Relaxed structures from a DFT study of the intrinsic stacking fault on (111) in a random diamond-cubic Si0.917Ge0.083 alloy

They can include metastable forms and reference structures, such as a clean host or a free molecule. Learned potentials proposed many of the starting structures, and made any amorphous part.

The alloy (Ge12Si132), relaxed in r2SCAN:
144
Lattice="11.5849 -6.6885 0 0 13.3771 0 0 -2.2295 18.958" pbc="T T T"
Si 9.655 -5.585 0.378
Si 11.583 -2.252 0.403
Si 3.867 -2.23 0.39
Si 7.727 -2.22 0.378
Ge 1.93 1.112 0.393
Si 5.794 1.12 0.383
Si 9.628 1.135 0.406
Si 3.862 4.464 0.358
Si 7.719 4.461 0.391
Si 11.58 4.452 0.388
Si 1.951 7.822 0.403
Si 5.794 7.798 0.392
Si 9.691 -5.595 2.732
Si 7.727 -2.192 2.733
Si 5.794 1.116 2.746
Si 5.768 7.79 2.745
Si 3.861 -2.228 2.752
Si 11.578 -2.234 2.76
Si 1.932 1.106 2.789
Si 9.651 1.125 2.762
Ge 3.857 4.456 2.753
Si 7.73 4.461 2.753
Si 1.919 7.812 2.757
Si 0.001 11.145 2.75
Ge 7.734 -4.458 3.501
Si 1.927 -1.127 3.543
Si 5.793 -1.108 3.527
Si 9.654 -1.106 3.54
Si 0.006 2.227 3.549
Si 7.719 2.234 3.54
Si 11.579 2.235 3.543
Si 9.662 5.567 3.54
Si 3.85 8.917 3.534
Si 3.865 2.201 3.554
Si 1.901 5.589 3.55
Si 5.816 5.581 3.554
Ge 7.754 -4.476 5.933
Si 1.927 -1.123 5.9
Si 5.794 -1.077 5.884
Si 9.657 -1.107 5.904
Si 0.011 2.224 5.906
Si 3.863 2.234 5.907
Si 7.726 2.238 5.899
Si 11.58 2.228 5.904
Si 1.921 5.571 5.907
Si 5.793 5.568 5.912
Si 9.663 5.563 5.905
Si 3.823 8.902 5.888
Ge 5.753 -3.325 6.703
Si 9.698 -3.326 6.706
Si 0.003 -0.003 6.692
Si 3.855 0.006 6.657
Si 7.726 0.015 6.684
Si 1.932 3.343 6.687
Si 5.795 3.339 6.69
Si 9.656 3.34 6.69
Si 7.732 6.644 6.715
Si -0.001 6.693 6.694
Si 3.854 6.683 6.683
Si 1.918 10.029 6.693
Si 7.731 0.036 9.041
Si 1.929 3.348 9.049
Si 5.8 3.353 9.049
Si 3.853 6.688 9.042
Si 5.759 -3.362 9.087
Si 9.691 -3.354 9.054
Si 0 -0.005 9.053
Ge 3.865 -0.004 9.05
Si 11.581 0.001 9.054
Si 9.658 3.349 9.052
Si 7.729 6.681 9.07
Si 1.921 10.022 9.055
Si 9.662 -5.577 9.842
Ge 7.727 -2.224 9.848
Si 9.661 1.124 9.845
Si 3.863 4.459 9.812
Si 7.729 4.454 9.849
Si 1.925 7.798 9.844
Si 5.785 7.786 9.84
Si 0 11.146 9.848
Si 3.841 -2.258 9.871
Si 1.907 1.128 9.853
Si 5.816 1.136 9.856
Si 0.01 4.466 9.853
Si 9.679 -5.559 12.218
Si 3.85 -2.225 12.24
Si 11.58 -2.223 12.23
Si 1.924 1.109 12.227
Si 5.802 1.102 12.231
Si 9.657 1.11 12.225
Si 7.734 4.423 12.221
Ge 3.865 4.462 12.226
Si 11.584 4.458 12.228
Si 1.921 7.814 12.223
Si 5.77 7.821 12.211
Si 7.728 -2.227 12.256
Si 5.788 -3.336 12.996
Si 9.657 -3.342 13.026
Si 0 -0.004 13.023
Si 3.86 0.005 13.021
Si 7.732 -0.001 13.03
Si 1.902 3.328 13.02
Si 5.822 3.318 13.03
Si 9.663 3.333 13.022
Si 0.002 6.693 13.02
Si 3.853 6.729 13.026
Ge 7.722 6.685 13.03
Si 1.925 10.036 13.029
Si 11.577 -6.695 15.402
Ge 5.797 -3.342 15.407
Si 9.656 -3.348 15.402
Si 3.857 0.009 15.403
Si 7.735 0.006 15.405
Si 1.9 3.327 15.386
Si 5.823 3.327 15.399
Si 9.657 3.34 15.401
Si 0.001 6.693 15.399
Si 3.858 6.72 15.396
Si 7.726 6.679 15.444
Si 1.921 10.035 15.406
Si 9.657 -5.574 16.205
Si 3.836 -2.214 16.2
Si 7.753 -2.209 16.203
Si 11.58 -2.228 16.166
Si 1.917 1.113 16.187
Si 5.799 1.107 16.194
Si 9.659 1.118 16.199
Si 7.734 4.448 16.207
Ge 3.856 4.457 16.185
Si 11.578 4.455 16.188
Si 1.927 7.81 16.2
Si 5.793 7.779 16.219
Si 1.928 1.137 18.543
Si 11.563 4.439 18.541
Si 9.656 -5.581 18.565
Si 3.885 -2.242 18.552
Si 7.725 -2.221 18.558
Ge 11.581 -2.224 18.561
Si 5.794 1.116 18.552
Si 9.647 1.119 18.561
Si 3.865 4.467 18.578
Si 7.721 4.454 18.566
Si 1.934 7.81 18.562
Si 5.794 7.798 18.575

The alloy (Ge12Si132), relaxed in r2SCAN:
144
Lattice="11.5849 -6.6885 0 0 13.3771 0 1.9308 1.1148 18.9582" pbc="T T T"
Si 11.583 -2.253 0.404
Si 7.725 -2.221 0.379
Ge 1.929 1.111 0.391
Si 5.794 1.119 0.382
Si 9.628 1.133 0.407
Si 11.579 4.45 0.387
Si 3.862 4.462 0.358
Si 7.719 4.459 0.393
Si 1.95 7.821 0.402
Si 5.794 7.798 0.393
Si 9.654 7.791 0.375
Si 3.866 11.145 0.391
Si 7.726 -2.193 2.733
Si 5.794 1.115 2.745
Si 11.585 4.455 2.749
Si 5.768 7.791 2.746
Si 9.691 7.781 2.73
Si 11.578 -2.234 2.761
Si 1.931 1.106 2.788
Si 9.651 1.123 2.763
Ge 3.856 4.454 2.753
Si 7.73 4.461 2.754
Si 1.918 7.811 2.756
Si 3.861 11.148 2.753
Si 11.59 -4.461 3.548
Si 5.793 -1.108 3.528
Si 9.654 -1.106 3.541
Si 7.72 2.234 3.54
Si 11.58 2.236 3.543
Si 9.662 5.568 3.54
Si 3.85 8.917 3.534
Ge 7.735 8.92 3.502
Si 1.926 12.251 3.542
Si 3.866 2.2 3.554
Si 1.903 5.59 3.55
Si 5.816 5.582 3.552
Si 11.596 -4.463 5.906
Si 5.794 -1.077 5.885
Si 9.658 -1.107 5.906
Si 3.865 2.235 5.906
Si 7.726 2.239 5.898
Si 11.58 2.231 5.905
Si 1.924 5.573 5.908
Si 5.793 5.57 5.91
Si 9.664 5.565 5.904
Si 3.823 8.902 5.887
Ge 7.756 8.902 5.934
Si 1.928 12.255 5.9
Si 9.699 -3.326 6.711
Si 3.855 0.007 6.658
Si 7.726 0.015 6.684
Si 11.585 0.006 6.692
Si 1.933 3.343 6.683
Si 5.797 3.341 6.688
Si 9.655 3.342 6.69
Si 7.73 6.645 6.713
Si 3.857 6.685 6.687
Si 11.588 6.686 6.692
Si 1.918 10.03 6.693
Ge 5.752 10.05 6.702
Si 7.729 0.037 9.041
Si 1.93 3.346 9.044
Si 5.801 3.355 9.046
Si 3.857 6.689 9.048
Si 9.691 -3.356 9.061
Ge 3.863 -0.004 9.052
Si 11.583 0.001 9.051
Si 9.656 3.351 9.051
Si 7.726 6.68 9.067
Si 11.585 6.683 9.053
Si 1.922 10.023 9.055
Si 5.758 10.012 9.086
Ge 7.723 -2.225 9.843
Si 11.599 -2.222 9.849
Si 9.663 1.126 9.84
Si 3.862 4.457 9.806
Si 11.585 4.457 9.845
Si 1.926 7.799 9.845
Si 9.659 7.793 9.842
Si 1.905 1.13 9.856
Si 5.813 1.141 9.854
Si 7.728 4.456 9.854
Si 5.789 7.787 9.854
Si 3.843 11.118 9.872
Si 7.7 -2.213 12.247
Si 11.606 -2.214 12.222
Si 1.92 1.111 12.233
Si 5.796 1.116 12.228
Si 9.658 1.116 12.217
Si 7.732 4.447 12.231
Ge 3.866 4.456 12.218
Si 11.586 4.455 12.224
Si 1.928 7.815 12.225
Si 5.798 7.81 12.235
Si 9.654 7.771 12.217
Si 3.85 11.15 12.241
Ge 9.654 -3.348 13.037
Si 3.86 0.005 13.019
Si 7.727 0.008 12.999
Si 11.588 0.006 13.019
Si 1.91 3.33 13.034
Si 5.82 3.329 13.037
Si 9.663 3.34 13.02
Si 3.859 6.718 13.018
Si 7.725 6.676 13.018
Si 11.582 6.676 13.023
Si 1.925 10.038 13.025
Si 5.783 10.043 13.024
Si 9.659 -3.355 15.449
Si 3.855 0.005 15.4
Ge 7.731 0.006 15.409
Si 11.584 -0.002 15.398
Si 1.92 3.338 15.408
Si 9.666 3.348 15.398
Si 5.791 3.351 15.412
Si 3.834 6.678 15.384
Si 7.75 6.672 15.393
Si 11.586 6.683 15.402
Si 1.93 10.037 15.402
Si 5.79 10.058 15.396
Si 7.724 -2.254 16.217
Si 11.587 -2.226 16.208
Si 1.924 1.109 16.186
Si 5.769 1.129 16.205
Si 9.686 1.137 16.205
Si 3.848 4.46 16.182
Si 7.733 4.452 16.192
Si 11.587 4.461 16.199
Si 1.924 7.805 16.165
Ge 5.789 7.8 16.193
Si 9.662 7.79 16.206
Si 3.859 11.155 16.196
Si 1.908 1.092 18.54
Si 3.859 4.483 18.54
Si 7.724 -2.235 18.573
Si 11.586 -2.235 18.567
Si 5.815 1.101 18.555
Si 9.656 1.123 18.56
Si 7.726 4.46 18.551
Si 11.576 4.462 18.562
Ge 1.926 7.808 18.561
Si 5.797 7.81 18.584
Si 9.65 7.796 18.566
Si 3.865 11.155 18.559

The alloy (Ge12Si132), relaxed in r2SCAN:
144
Lattice="11.5849 -6.6885 0 0 13.3771 0 -1.9308 1.1148 18.9581" pbc="T T T"
Si 3.867 -2.232 0.392
Si 7.727 -2.222 0.378
Ge 1.931 1.11 0.392
Si 5.795 1.119 0.382
Si 9.629 1.133 0.404
Si -0.001 4.436 0.404
Si 3.864 4.463 0.359
Si 7.719 4.459 0.391
Si 1.952 7.821 0.405
Si 5.795 7.799 0.391
Si 9.656 7.791 0.376
Si -0.004 11.138 0.389
Si 9.692 -5.596 2.73
Si 7.727 -2.193 2.733
Si 5.794 1.116 2.745
Si 5.768 7.791 2.745
Si 3.861 -2.229 2.754
Si 1.932 1.105 2.788
Si 9.651 1.123 2.761
Si -0.007 4.455 2.76
Ge 3.858 4.455 2.754
Si 7.731 4.46 2.752
Si 1.919 7.812 2.758
Si 0.001 11.143 2.751
Ge 7.734 -4.457 3.5
Si 5.793 -1.108 3.528
Si 9.654 -1.106 3.54
Si 0.005 2.227 3.548
Si 7.719 2.234 3.54
Si 9.662 5.567 3.539
Si -0.007 8.924 3.544
Si 3.85 8.917 3.535
Si 1.926 12.251 3.544
Si 3.865 2.201 3.554
Si 1.901 5.59 3.55
Si 5.816 5.582 3.552
Ge 7.755 -4.475 5.932
Si 5.793 -1.076 5.886
Si 9.657 -1.107 5.905
Si 0.009 2.225 5.904
Si 3.863 2.236 5.906
Si 7.725 2.239 5.897
Si 1.921 5.574 5.907
Si 5.792 5.571 5.91
Si 9.662 5.564 5.903
Si -0.008 8.917 5.905
Si 3.823 8.903 5.89
Si 1.926 12.255 5.902
Si 9.698 -3.326 6.708
Si 3.854 0.008 6.658
Si 7.727 0.015 6.682
Si 1.932 3.344 6.683
Si 5.796 3.342 6.688
Si 9.655 3.341 6.69
Si 7.732 6.645 6.712
Si -0.001 6.693 6.697
Si 3.855 6.684 6.685
Si 1.916 10.029 6.692
Ge 5.755 10.051 6.706
Si 0.001 13.375 6.693
Si 7.732 0.037 9.039
Si 1.928 3.348 9.043
Si 5.802 3.356 9.047
Si 3.855 6.687 9.045
Si 9.69 -3.356 9.056
Ge 3.863 -0.002 9.051
Si 9.656 3.351 9.052
Si -0.002 6.689 9.058
Si 7.728 6.681 9.065
Si 1.92 10.02 9.053
Si 5.763 10.012 9.092
Si -0.004 13.374 9.054
Ge 7.729 -2.222 9.85
Si 5.819 1.14 9.85
Si 9.661 1.126 9.845
Si 3.861 4.456 9.808
Si 1.928 7.797 9.85
Si 5.789 7.782 9.846
Si 9.657 7.798 9.849
Si 0 11.148 9.844
Si 1.903 1.132 9.852
Si 0.011 4.463 9.852
Si 7.729 4.459 9.854
Si 3.842 11.117 9.863
Si 1.914 1.118 12.226
Si 5.805 1.111 12.223
Si 9.656 1.119 12.224
Si -0.002 4.458 12.229
Ge 3.862 4.451 12.22
Si 7.734 4.451 12.23
Si 1.93 7.813 12.231
Si 5.797 7.775 12.22
Si 9.651 7.803 12.229
Si -0.007 11.152 12.222
Si 3.83 11.16 12.226
Si 7.752 -2.213 12.256
Ge 5.79 -3.343 13.038
Si 9.661 -3.347 13.03
Si 3.857 0.011 12.984
Si 7.732 0.007 13.029
Si 1.904 3.331 13.037
Si 5.822 3.327 13.032
Si 9.661 3.345 13.02
Si 0 6.688 13.009
Si 3.863 6.709 13.027
Si 7.726 6.677 13.023
Si 1.916 10.043 13.022
Si -0.006 13.375 13.023
Si 9.649 -3.352 15.407
Ge 3.867 0.005 15.398
Si 7.725 0.001 15.405
Si 1.922 3.35 15.412
Si 5.806 3.348 15.405
Si 9.657 3.349 15.398
Si -0.027 6.673 15.379
Si 3.887 6.677 15.397
Si 7.725 6.684 15.402
Si 5.794 10.023 15.449
Si 1.926 10.059 15.394
Si -0.009 13.379 15.403
Si 7.726 -2.228 16.205
Si 1.906 1.127 16.202
Si 5.822 1.135 16.206
Si 9.652 1.117 16.165
Si -0.014 4.46 16.19
Si 3.868 4.452 16.186
Si 7.729 4.461 16.199
Ge 1.923 7.801 16.193
Si 5.801 7.791 16.208
Si 9.648 7.797 16.188
Si 3.859 11.125 16.215
Si -0.002 11.154 16.199
Si -0.002 4.483 18.545
Si 3.864 4.46 18.547
Si 9.633 7.781 18.541
Si 7.726 -2.236 18.565
Si 1.955 1.1 18.553
Si 5.793 1.122 18.56
Ge 9.652 1.12 18.56
Si 7.717 4.462 18.561
Si 1.934 7.811 18.584
Si 5.79 7.796 18.567
Si 3.862 11.143 18.572
Si 0.005 11.154 18.561

The alloy (Ge12Si132), relaxed in r2SCAN:
144
Lattice="11.5849 -6.6885 0 0 13.3771 0 1.9308 1.1148 18.9586" pbc="T T T"
Si 11.582 -2.255 0.403
Si 7.73 -2.22 0.388
Ge 1.933 1.11 0.398
Si 5.796 1.121 0.395
Si 9.624 1.133 0.407
Si 11.577 4.449 0.395
Si 3.862 4.462 0.367
Si 7.719 4.462 0.396
Si 1.947 7.82 0.413
Si 5.797 7.801 0.396
Si 9.657 7.791 0.384
Si 3.869 11.145 0.389
Si 7.728 -2.193 2.741
Si 5.769 7.792 2.749
Si 9.691 7.781 2.737
Si 11.578 -2.235 2.761
Si 1.933 1.105 2.793
Si 5.795 1.116 2.756
Si 9.649 1.123 2.763
Ge 3.856 4.454 2.761
Si 7.73 4.462 2.757
Si 11.583 4.455 2.756
Si 1.916 7.81 2.766
Si 3.862 11.147 2.751
Si 5.792 -1.11 3.533
Si 9.654 -1.106 3.545
Si 7.72 2.236 3.545
Si 11.575 2.234 3.548
Si 9.661 5.567 3.547
Si 3.849 8.917 3.537
Ge 7.734 8.92 3.508
Si 1.927 12.249 3.545
Si 11.59 -4.462 3.551
Si 3.865 2.2 3.563
Si 1.9 5.588 3.556
Si 5.815 5.583 3.557
Si 11.595 -4.464 5.908
Si 5.792 -1.078 5.89
Si 9.657 -1.107 5.909
Si 3.863 2.234 5.915
Si 7.726 2.24 5.902
Si 11.576 2.229 5.91
Si 1.92 5.571 5.913
Si 5.793 5.571 5.915
Si 9.662 5.564 5.911
Si 3.823 8.903 5.891
Ge 7.755 8.902 5.94
Si 1.929 12.254 5.903
Si 9.7 -3.326 6.712
Si 3.855 0.006 6.665
Si 7.727 0.017 6.685
Si 11.584 0.005 6.7
Si 1.931 3.342 6.692
Si 5.797 3.342 6.694
Si 9.655 3.342 6.698
Si 7.731 6.646 6.722
Si 3.855 6.685 6.687
Si 11.59 6.685 6.694
Si 1.917 10.029 6.696
Ge 5.753 10.051 6.712
Si 7.731 0.04 9.042
Si 3.854 6.688 9.048
Si 9.692 -3.355 9.06
Ge 3.865 -0.003 9.061
Si 11.581 0.001 9.061
Si 1.928 3.346 9.053
Si 5.802 3.357 9.052
Si 9.657 3.35 9.06
Si 7.728 6.683 9.076
Si 11.588 6.683 9.055
Si 1.92 10.02 9.058
Si 5.762 10.013 9.098
Ge 7.73 -2.22 9.841
Si 9.66 1.124 9.847
Si 3.861 4.458 9.807
Si 11.586 4.459 9.845
Si 1.925 7.796 9.845
Si 9.665 7.796 9.841
Si 11.595 -2.223 9.855
Si 1.907 1.129 9.859
Si 5.816 1.142 9.853
Si 7.729 4.459 9.856
Si 5.785 7.783 9.852
Si 3.841 11.117 9.868
Si 7.733 -2.195 12.228
Si 11.577 -2.228 12.215
Si 1.929 1.108 12.217
Si 5.8 1.119 12.21
Si 9.653 1.121 12.209
Ge 3.857 4.453 12.202
Si 7.734 4.457 12.214
Si 11.587 4.457 12.206
Si 1.918 7.807 12.206
Si 5.769 7.789 12.21
Si 9.688 7.789 12.198
Si 3.852 11.143 12.216
Si 11.593 -4.457 13.008
Si 5.787 -1.112 12.97
Si 9.659 -1.1 13.014
Si 3.863 2.197 13.012
Si 7.726 2.231 13.008
Si 11.578 2.235 12.995
Si 1.902 5.588 13.007
Si 5.815 5.576 13.009
Si 9.664 5.57 13.001
Si 3.848 8.915 12.998
Ge 7.732 8.92 13.002
Si 1.925 12.257 13.005
Si 11.589 -4.457 15.387
Ge 5.791 -1.118 15.382
Si 9.669 -1.109 15.394
Si 3.858 2.225 15.39
Si 7.731 2.232 15.384
Si 11.574 2.234 15.374
Si 5.797 5.545 15.379
Si 1.926 5.575 15.378
Si 9.655 5.575 15.381
Si 3.828 8.928 15.369
Si 7.758 8.926 15.41
Si 1.915 12.261 15.383
Si 1.915 7.803 16.148
Si 7.758 -2.236 16.197
Si 11.592 -2.23 16.185
Si 1.929 1.109 16.172
Si 5.799 1.143 16.187
Si 9.656 1.119 16.18
Si 3.855 4.459 16.163
Si 7.733 4.456 16.177
Si 11.576 4.457 16.18
Ge 5.787 7.806 16.187
Si 9.67 7.797 16.188
Si 3.826 11.137 16.189
Si 1.911 1.092 18.544
Si 3.861 4.481 18.54
Si 7.733 -2.232 18.572
Si 11.585 -2.239 18.564
Si 5.822 1.104 18.556
Si 9.65 1.122 18.558
Si 7.725 4.461 18.554
Si 11.574 4.462 18.561
Ge 1.924 7.808 18.56
Si 5.794 7.812 18.593
Si 9.654 7.8 18.567
Si 3.861 11.151 18.566

The alloy (Ge12Si132), relaxed in r2SCAN:
144
Lattice="11.5849 -6.6885 0 0 13.3771 0 -1.9308 1.1148 18.9579" pbc="T T T"
Si 3.867 -2.233 0.395
Si 7.726 -2.22 0.38
Ge 1.936 1.107 0.401
Si 5.792 1.121 0.392
Si 9.627 1.135 0.409
Si -0.001 4.435 0.408
Si 3.863 4.463 0.367
Si 7.717 4.462 0.393
Si 1.95 7.821 0.41
Si 5.792 7.801 0.399
Si 9.656 7.79 0.383
Si -0.004 11.137 0.397
Si 7.726 -2.193 2.735
Si 9.691 7.78 2.736
Si 3.862 -2.23 2.756
Si 1.935 1.104 2.796
Si 5.794 1.117 2.753
Si 9.651 1.124 2.765
Si -0.006 4.455 2.764
Ge 3.858 4.455 2.762
Si 7.73 4.462 2.755
Si 1.918 7.811 2.764
Si 5.768 7.792 2.751
Si 0.001 11.142 2.758
Ge 7.735 -4.457 3.506
Si 5.793 -1.109 3.532
Si 9.654 -1.107 3.544
Si 7.72 2.235 3.543
Si 9.662 5.566 3.545
Si 3.85 8.917 3.54
Si 1.928 12.248 3.548
Si 0.007 2.226 3.551
Si 3.866 2.201 3.563
Si 1.902 5.589 3.557
Si 5.817 5.583 3.558
Si -0.006 8.922 3.551
Ge 7.755 -4.475 5.938
Si 5.793 -1.077 5.889
Si 9.658 -1.107 5.909
Si 0.012 2.224 5.908
Si 3.864 2.235 5.915
Si 7.726 2.24 5.901
Si 1.921 5.572 5.914
Si 5.794 5.571 5.915
Si 9.663 5.563 5.91
Si -0.007 8.917 5.912
Si 3.823 8.902 5.893
Si 1.928 12.253 5.906
Si 9.699 -3.326 6.711
Si 0.003 -0.002 6.695
Si 3.854 0.006 6.665
Si 7.726 0.016 6.684
Si 1.931 3.343 6.692
Si 5.796 3.342 6.693
Si 9.654 3.342 6.698
Si 7.731 6.646 6.72
Si -0.002 6.693 6.702
Si 3.854 6.685 6.688
Si 1.917 10.029 6.699
Ge 5.752 10.051 6.71
Si 7.729 0.039 9.041
Si 3.853 6.688 9.048
Si 9.69 -3.356 9.06
Ge 3.863 -0.004 9.061
Si 1.928 3.347 9.053
Si 5.801 3.357 9.052
Si 9.655 3.351 9.06
Si -0.005 6.689 9.064
Si 7.727 6.683 9.075
Si 1.92 10.02 9.061
Si 5.759 10.013 9.095
Si 0 13.373 9.055
Ge 7.727 -2.222 9.841
Si 9.658 1.125 9.846
Si 3.862 4.458 9.808
Si 5.785 7.784 9.847
Si 9.663 7.796 9.845
Si 0.001 11.149 9.844
Si 1.906 1.129 9.858
Si 5.815 1.142 9.851
Si 0.009 4.464 9.855
Si 7.728 4.46 9.856
Si 1.926 7.795 9.851
Si 3.841 11.116 9.87
Si 9.686 -5.589 12.203
Si 7.729 -2.197 12.228
Si 1.929 1.108 12.216
Si 5.8 1.12 12.206
Si 9.651 1.122 12.207
Si -0.007 4.457 12.214
Ge 3.86 4.456 12.203
Si 7.731 4.461 12.214
Si 1.923 7.806 12.215
Si 5.77 7.789 12.203
Si 0.004 11.147 12.203
Si 3.854 11.142 12.219
Ge 7.727 -4.459 13.008
Si 5.788 -1.108 12.973
Si 9.657 -1.103 13.005
Si 0.009 2.229 13.011
Si 3.863 2.198 13.007
Si 7.723 2.235 13.006
Si 1.903 5.584 13.01
Si 5.815 5.582 13.016
Si 9.665 5.568 13
Si -0.006 8.925 12.99
Si 3.857 8.914 13.005
Si 1.926 12.257 13.006
Ge 5.795 -1.11 15.386
Si 9.663 -1.115 15.379
Si 0 2.224 15.391
Si 3.861 2.227 15.382
Si 7.719 2.241 15.381
Si 1.928 5.545 15.378
Si 5.798 5.577 15.39
Si 9.651 5.574 15.38
Si -0.03 8.938 15.363
Si 3.885 8.925 15.379
Si 7.733 8.91 15.42
Si 1.92 12.258 15.385
Si 9.645 1.117 16.147
Si 7.754 -2.242 16.194
Si 1.936 1.109 16.175
Si 5.794 1.15 16.189
Si -0.001 4.454 16.175
Si 3.866 4.455 16.167
Si 7.726 4.464 16.182
Ge 1.922 7.805 16.179
Si 5.797 7.804 16.191
Si 9.66 7.792 16.178
Si 3.837 11.136 16.19
Si -0.011 11.152 16.179
Si 1.96 1.098 18.549
Si -0.001 4.479 18.547
Si 3.861 4.46 18.547
Si 9.636 7.778 18.547
Si 7.727 -2.238 18.568
Si 5.789 1.127 18.561
Ge 9.649 1.12 18.559
Si 7.715 4.464 18.562
Si 1.933 7.811 18.586
Si 5.786 7.802 18.568
Si 3.862 11.142 18.567
Si 0.003 11.153 18.56

The alloy (Ge12Si132), relaxed in r2SCAN:
144
Lattice="11.5849 -6.6885 0 0 13.3771 0 0 -2.2295 18.9585" pbc="T T T"
Si 9.656 -5.587 0.385
Si 3.867 -2.234 0.398
Si 7.728 -2.223 0.386
Ge 1.932 1.107 0.399
Si 5.793 1.119 0.386
Si 9.627 1.134 0.41
Si -0.001 4.433 0.407
Si 11.579 4.45 0.394
Si 3.861 4.466 0.368
Si 7.719 4.466 0.396
Si 1.95 7.82 0.407
Si 5.794 7.801 0.394
Si 9.691 -5.596 2.738
Si 7.727 -2.194 2.74
Si 5.794 1.116 2.749
Si 5.768 7.792 2.747
Si 3.862 -2.23 2.759
Si 11.578 -2.234 2.764
Si 1.933 1.105 2.794
Si 9.65 1.124 2.765
Ge 3.856 4.457 2.762
Si 7.731 4.464 2.756
Si 1.918 7.811 2.762
Si 0 11.144 2.756
Ge 7.734 -4.457 3.507
Si 1.927 -1.127 3.548
Si 5.793 -1.108 3.532
Si 9.654 -1.106 3.545
Si 7.719 2.237 3.542
Si 11.578 2.236 3.548
Si 9.662 5.568 3.547
Si 3.849 8.917 3.539
Si 0.007 2.228 3.553
Si 3.866 2.202 3.561
Si 1.9 5.591 3.557
Si 5.816 5.584 3.557
Ge 7.754 -4.475 5.939
Si 1.928 -1.122 5.905
Si 5.793 -1.076 5.889
Si 9.657 -1.107 5.909
Si 0.012 2.225 5.91
Si 3.864 2.234 5.914
Si 7.725 2.241 5.9
Si 11.578 2.229 5.91
Si 1.921 5.573 5.914
Si 5.793 5.572 5.914
Si 9.663 5.564 5.911
Si 3.823 8.902 5.892
Ge 5.753 -3.326 6.71
Si 9.699 -3.327 6.711
Si 0.004 -0.004 6.696
Si 3.855 0.005 6.666
Si 7.727 0.016 6.684
Si 11.583 0.005 6.701
Si 1.932 3.342 6.693
Si 5.796 3.342 6.693
Si 9.655 3.341 6.696
Si 7.731 6.644 6.721
Si 3.854 6.683 6.688
Si 1.917 10.029 6.697
Si 7.731 0.038 9.041
Si 3.854 6.686 9.048
Si 5.76 -3.364 9.095
Si 9.691 -3.357 9.059
Si 0.001 -0.007 9.057
Ge 3.864 -0.006 9.062
Si 11.58 0 9.062
Si 1.929 3.346 9.055
Si 9.657 3.349 9.059
Si 5.801 3.356 9.052
Si 7.727 6.681 9.075
Si 1.92 10.02 9.058
Si 9.662 -5.582 9.842
Ge 7.729 -2.222 9.84
Si 9.66 1.125 9.846
Si 3.862 4.458 9.813
Si 1.925 7.797 9.844
Si 5.785 7.784 9.847
Si 0.001 11.146 9.848
Si 3.841 -2.263 9.872
Si 1.907 1.127 9.856
Si 5.817 1.141 9.85
Si 0.009 4.465 9.854
Si 7.729 4.458 9.856
Si 9.684 -5.588 12.199
Si 3.852 -2.239 12.222
Si 7.73 -2.197 12.227
Si 11.576 -2.227 12.213
Si 1.928 1.105 12.213
Si 5.802 1.12 12.205
Si 9.652 1.124 12.208
Ge 3.86 4.457 12.211
Si 7.735 4.459 12.214
Si 1.921 7.81 12.205
Si 5.77 7.792 12.203
Si 0.003 11.143 12.211
Ge 7.728 -4.458 13.01
Si 1.926 -1.121 13.009
Si 5.788 -1.11 12.967
Si 9.655 -1.099 13.006
Si 0.007 2.23 13.001
Si 3.863 2.194 13.003
Si 7.726 2.233 13.01
Si 11.58 2.231 12.999
Si 1.9 5.594 13.003
Si 5.821 5.584 13.011
Si 9.665 5.57 13.001
Si 3.852 8.909 13.008
Si 7.733 -4.464 15.424
Si 11.584 -4.46 15.376
Si 1.919 -1.123 15.389
Ge 5.793 -1.119 15.377
Si 9.656 -1.108 15.382
Si 3.859 2.2 15.374
Si 7.727 2.239 15.388
Si 11.579 2.229 15.379
Si 1.899 5.597 15.371
Si 5.826 5.594 15.381
Si 9.659 5.576 15.382
Si 3.857 8.904 15.387
Si 11.58 -2.229 16.149
Si 9.665 -5.58 16.188
Si 3.837 -2.251 16.183
Si 7.753 -2.239 16.192
Si 1.924 1.109 16.173
Si 5.798 1.139 16.187
Si 9.652 1.116 16.184
Ge 3.858 4.467 16.169
Si 7.736 4.465 16.183
Si 11.577 4.452 16.17
Si 1.92 7.808 16.183
Si 5.796 7.809 16.194
Si 1.931 1.135 18.546
Si 11.563 4.436 18.542
Si 9.657 -5.585 18.567
Si 3.886 -2.249 18.554
Si 7.724 -2.223 18.564
Ge 11.58 -2.226 18.561
Si 5.793 1.121 18.56
Si 9.645 1.119 18.564
Si 3.865 4.468 18.58
Si 7.721 4.459 18.563
Si 1.933 7.809 18.563
Si 5.795 7.8 18.572
